Relaxed point defects in W3B2C2 (P63/mmc)

Each is one defect in a periodic cell, named by the atoms that it adds and removes. Nearby atoms may have rearranged, and its site needn't be the most stable one. Unless it was free, the lattice is the bulk crystal's, which may come from another functional.

Cu in place of one W atom (B36C36CuW53), relaxed in r2SCAN:
126
Lattice="-8.7517 0 0 4.3759 -7.5792 0 0 0 19.0603" pbc="T T T"
B -2.919 -6.736 0.308
B 0 -6.737 0.307
B 2.919 -6.736 0.308
B -4.376 -4.212 0.308
B -1.459 -4.211 0.306
B 1.459 -4.211 0.306
B -5.835 -1.684 0.307
B -2.917 -1.684 0.307
B 0 -1.683 0.306
W -4.376 -5.895 1.942
W -1.461 -5.895 1.932
W 1.461 -5.895 1.932
W -5.833 -3.37 1.932
W -2.918 -3.37 1.932
W 0 -3.369 1.93
W -7.294 -0.84 1.932
W -4.376 -0.842 1.931
W -1.458 -0.84 1.932
C 0 -6.739 3.349
C -1.461 -4.212 3.338
C 1.461 -4.212 3.338
C -5.833 -1.683 3.349
C -2.919 -1.683 3.349
C 0 -1.682 3.338
C -2.924 -6.733 3.362
C 2.924 -6.733 3.362
C -4.376 -4.218 3.362
W -4.376 -5.895 4.833
W -1.456 -5.899 4.768
W 1.456 -5.899 4.768
W -5.833 -3.364 4.768
W -2.919 -3.364 4.768
W 0 -3.369 4.765
W -7.288 -0.843 4.768
W -4.376 -0.842 4.774
W -1.463 -0.843 4.768
C -2.846 -6.778 6.136
C 2.846 -6.778 6.136
C -4.376 -4.129 6.136
C 0 -6.725 6.198
C -1.46 -4.212 6.187
C 1.46 -4.212 6.187
C -5.845 -1.69 6.198
C -2.907 -1.69 6.198
C 0 -1.683 6.187
W -1.481 -5.916 7.597
W 1.481 -5.916 7.597
W -5.804 -3.378 7.597
W -2.947 -3.378 7.597
W 0 -3.369 7.595
W -7.286 -0.812 7.597
W -4.376 -0.842 7.607
W -1.466 -0.812 7.597
Cu -4.376 -5.895 7.699
B -2.879 -6.759 9.245
B 2.879 -6.759 9.245
B 0 -6.73 9.219
B -4.376 -4.167 9.245
B -1.462 -4.213 9.214
B 1.462 -4.213 9.214
B -5.841 -1.688 9.219
B -2.911 -1.688 9.219
B 0 -1.681 9.214
B -4.376 -5.895 9.831
B -1.452 -5.889 9.836
B 1.452 -5.889 9.836
B -5.843 -3.366 9.836
B -2.909 -3.366 9.836
B 0 -3.369 9.828
B -7.295 -0.851 9.836
B -1.457 -0.851 9.836
B -4.376 -0.842 9.827
W -2.923 -6.734 11.438
W 2.923 -6.734 11.438
W -4.376 -4.217 11.438
W 0 -6.731 11.462
W -1.455 -4.209 11.454
W 1.455 -4.209 11.454
W -5.84 -1.687 11.462
W -2.912 -1.687 11.462
W 0 -1.688 11.454
C -4.376 -5.895 12.865
C -1.46 -5.894 12.869
C 1.46 -5.894 12.869
C -5.834 -3.37 12.869
C -2.917 -3.37 12.869
C 0 -3.369 12.87
C -7.295 -0.841 12.869
C -4.376 -0.842 12.87
C -1.457 -0.841 12.869
W -2.918 -6.737 14.29
W 0 -6.737 14.293
W 2.918 -6.737 14.29
W -4.376 -4.211 14.29
W -1.458 -4.21 14.293
W 1.458 -4.21 14.293
W -5.835 -1.684 14.293
W -2.917 -1.684 14.293
W 0 -1.685 14.293
C -4.376 -5.895 15.708
C -1.459 -5.895 15.711
C 1.459 -5.895 15.711
C -5.834 -3.369 15.711
C -2.918 -3.369 15.711
C 0 -3.369 15.711
C -7.293 -0.842 15.711
C -4.376 -0.842 15.712
C -1.459 -0.842 15.711
W -2.918 -6.737 17.134
W 0 -6.737 17.133
W 2.918 -6.737 17.134
W -4.376 -4.211 17.134
W -1.459 -4.211 17.134
W 1.459 -4.211 17.134
W -5.835 -1.684 17.133
W -2.917 -1.684 17.133
W 0 -1.684 17.134
B -4.376 -5.895 18.762
B -1.459 -5.895 18.757
B 1.459 -5.895 18.757
B -5.834 -3.369 18.757
B -2.918 -3.369 18.757
B 0 -3.369 18.759
B -7.293 -0.842 18.757
B -4.376 -0.842 18.758
B -1.459 -0.842 18.757

Cu in place of one B atom (B35C36CuW54), relaxed in r2SCAN:
126
Lattice="-8.7517 0 0 4.3759 -7.5792 0 0 0 19.0603" pbc="T T T"
B -2.917 -6.737 0.306
B 0 -6.737 0.306
B 2.917 -6.737 0.306
B -4.376 -4.21 0.306
B -1.458 -4.21 0.305
B 1.458 -4.21 0.305
B -5.834 -1.684 0.306
B -2.917 -1.684 0.306
B 0 -1.685 0.305
W -4.376 -5.895 1.918
W -1.458 -5.894 1.923
W 1.458 -5.894 1.923
W -5.835 -3.369 1.923
W -2.916 -3.369 1.923
W 0 -3.369 1.924
W -7.294 -0.843 1.923
W -4.376 -0.842 1.924
W -1.458 -0.843 1.923
C -2.916 -6.738 3.334
C 0 -6.737 3.339
C 2.916 -6.738 3.334
C -4.376 -4.209 3.334
C -1.457 -4.21 3.341
C 1.457 -4.21 3.341
C -5.835 -1.684 3.339
C -2.917 -1.684 3.339
C 0 -1.686 3.341
W -4.376 -5.895 4.736
W -1.456 -5.896 4.753
W 1.456 -5.896 4.753
W -5.835 -3.366 4.753
W -2.917 -3.366 4.753
W 0 -3.369 4.758
W -7.291 -0.844 4.753
W -4.376 -0.842 4.757
W -1.461 -0.844 4.753
C -2.906 -6.744 6.158
C 0 -6.736 6.174
C 2.906 -6.744 6.158
C -4.376 -4.198 6.158
C -1.456 -4.209 6.164
C 1.456 -4.209 6.164
C -5.835 -1.685 6.174
C -2.916 -1.685 6.174
C 0 -1.688 6.164
W -4.376 -5.895 7.472
W -1.451 -5.894 7.592
W 1.451 -5.894 7.592
W -5.839 -3.363 7.592
W -2.912 -3.363 7.592
W 0 -3.369 7.594
W -7.29 -0.849 7.592
W -4.376 -0.842 7.592
W -1.461 -0.849 7.592
B -2.777 -6.818 9.164
B 2.777 -6.818 9.164
B 0 -6.739 9.226
B -1.455 -4.209 9.23
B 1.455 -4.209 9.23
B -4.376 -4.049 9.164
B -5.833 -1.683 9.226
B -2.919 -1.683 9.226
B 0 -1.688 9.23
Cu -4.376 -5.895 9.838
B -1.455 -5.891 9.839
B 1.455 -5.891 9.839
B -5.84 -3.367 9.839
B -2.911 -3.367 9.839
B 0 -3.369 9.836
B -7.295 -0.848 9.839
B -4.376 -0.842 9.83
B -1.457 -0.848 9.839
W -2.87 -6.764 11.521
W 2.87 -6.764 11.521
W 0 -6.741 11.468
W -4.376 -4.156 11.521
W -1.461 -4.212 11.466
W 1.461 -4.212 11.466
W -5.831 -1.682 11.468
W -2.921 -1.682 11.468
W 0 -1.681 11.466
C -4.376 -5.895 12.886
C -1.449 -5.895 12.9
C 1.449 -5.895 12.9
C -5.839 -3.361 12.9
C -2.913 -3.361 12.9
C 0 -3.369 12.883
C -7.289 -0.85 12.9
C -1.463 -0.85 12.9
C -4.376 -0.842 12.89
W -2.919 -6.736 14.316
W 0 -6.737 14.31
W 2.919 -6.736 14.316
W -4.376 -4.213 14.316
W -1.457 -4.21 14.308
W 1.457 -4.21 14.308
W -5.835 -1.684 14.31
W -2.917 -1.684 14.31
W 0 -1.687 14.308
C -4.376 -5.895 15.731
C -1.458 -5.895 15.724
C 1.458 -5.895 15.724
C -5.835 -3.368 15.724
C -2.917 -3.368 15.724
C 0 -3.369 15.724
C -7.293 -0.843 15.724
C -4.376 -0.842 15.723
C -1.459 -0.843 15.724
W -2.917 -6.738 17.142
W 0 -6.737 17.14
W 2.917 -6.738 17.142
W -4.376 -4.21 17.142
W -1.458 -4.211 17.14
W 1.458 -4.211 17.14
W -5.834 -1.684 17.14
W -2.917 -1.684 17.14
W 0 -1.684 17.14
B -4.376 -5.895 18.756
B -1.458 -5.895 18.758
B 1.458 -5.895 18.758
B -5.835 -3.368 18.758
B -2.917 -3.368 18.758
B 0 -3.369 18.757
B -7.293 -0.843 18.758
B -4.376 -0.842 18.758
B -1.459 -0.843 18.758

Cu in place of one C atom (B36C35CuW54), relaxed in r2SCAN:
126
Lattice="-8.7517 0 0 4.3759 -7.5792 0 0 0 19.0603" pbc="T T T"
B -2.916 -6.738 0.319
B 0 -6.737 0.316
B 2.916 -6.738 0.319
B -4.376 -4.209 0.319
B -1.458 -4.21 0.314
B 1.458 -4.21 0.314
B -5.835 -1.684 0.316
B -2.917 -1.684 0.316
B 0 -1.685 0.314
W -4.376 -5.895 1.934
W -1.459 -5.894 1.932
W 1.459 -5.894 1.932
W -5.835 -3.369 1.932
W -2.917 -3.369 1.932
W 0 -3.369 1.932
W -7.294 -0.843 1.932
W -4.376 -0.842 1.93
W -1.458 -0.843 1.932
C -2.916 -6.738 3.346
C 0 -6.737 3.346
C 2.916 -6.738 3.346
C -4.376 -4.209 3.346
C -1.458 -4.21 3.347
C 1.458 -4.21 3.347
C -5.834 -1.684 3.346
C -2.917 -1.684 3.346
C 0 -1.685 3.347
W -4.376 -5.895 4.756
W -1.458 -5.895 4.76
W 1.458 -5.895 4.76
W -5.835 -3.368 4.76
W -2.917 -3.368 4.76
W 0 -3.369 4.761
W -7.293 -0.842 4.76
W -4.376 -0.842 4.76
W -1.459 -0.842 4.76
C -2.919 -6.736 6.175
C 0 -6.738 6.174
C 2.919 -6.736 6.175
C -4.376 -4.212 6.175
C -1.456 -4.209 6.175
C 1.456 -4.209 6.175
C -5.834 -1.684 6.174
C -2.918 -1.684 6.174
C 0 -1.688 6.175
W -4.376 -5.895 7.573
W -1.458 -5.891 7.587
W 1.458 -5.891 7.587
W -5.838 -3.37 7.587
W -2.913 -3.37 7.587
W 0 -3.369 7.595
W -7.296 -0.845 7.587
W -4.376 -0.842 7.594
W -1.455 -0.845 7.587
B -2.915 -6.739 9.194
B 0 -6.736 9.201
B 2.915 -6.739 9.194
B -4.376 -4.208 9.194
B -1.452 -4.207 9.208
B 1.452 -4.207 9.208
B -5.835 -1.685 9.201
B -2.917 -1.685 9.201
B 0 -1.692 9.208
B -4.376 -5.895 9.832
B -1.446 -5.891 9.805
B 1.446 -5.891 9.805
B -5.844 -3.359 9.805
B -2.908 -3.359 9.805
B 0 -3.369 9.83
B -7.29 -0.855 9.805
B -1.462 -0.855 9.805
B -4.376 -0.842 9.818
W -2.826 -6.79 11.366
W 2.826 -6.79 11.366
W -4.376 -4.105 11.366
W 0 -6.741 11.453
W -1.465 -4.214 11.459
W 1.465 -4.214 11.459
W -5.831 -1.682 11.453
W -2.92 -1.682 11.453
W 0 -1.677 11.459
Cu -4.376 -5.895 12.843
C -1.463 -5.909 12.883
C 1.463 -5.909 12.883
C -5.82 -3.365 12.883
C -2.932 -3.365 12.883
C 0 -3.369 12.882
C -7.283 -0.831 12.883
C -4.376 -0.842 12.875
C -1.469 -0.831 12.883
W 0 -6.738 14.303
W -1.463 -4.213 14.3
W 1.463 -4.213 14.3
W -5.834 -1.684 14.303
W -2.918 -1.684 14.303
W 0 -1.679 14.3
W -2.848 -6.777 14.383
W 2.848 -6.777 14.383
W -4.376 -4.131 14.383
C -4.376 -5.895 15.728
C -1.444 -5.893 15.746
C 1.444 -5.893 15.746
C -5.844 -3.357 15.746
C -2.908 -3.357 15.746
C 0 -3.369 15.72
C -7.288 -0.856 15.746
C -1.464 -0.856 15.746
C -4.376 -0.842 15.735
W 0 -6.737 17.148
W -1.456 -4.209 17.149
W 1.456 -4.209 17.149
W -5.834 -1.684 17.148
W -2.917 -1.684 17.148
W 0 -1.688 17.149
W -2.921 -6.735 17.16
W 2.921 -6.735 17.16
W -4.376 -4.214 17.16
B -4.376 -5.895 18.772
B -1.458 -5.895 18.768
B 1.458 -5.895 18.768
B -5.835 -3.368 18.768
B -2.917 -3.368 18.768
B 0 -3.369 18.766
B -7.292 -0.843 18.768
B -4.376 -0.842 18.768
B -1.459 -0.843 18.768
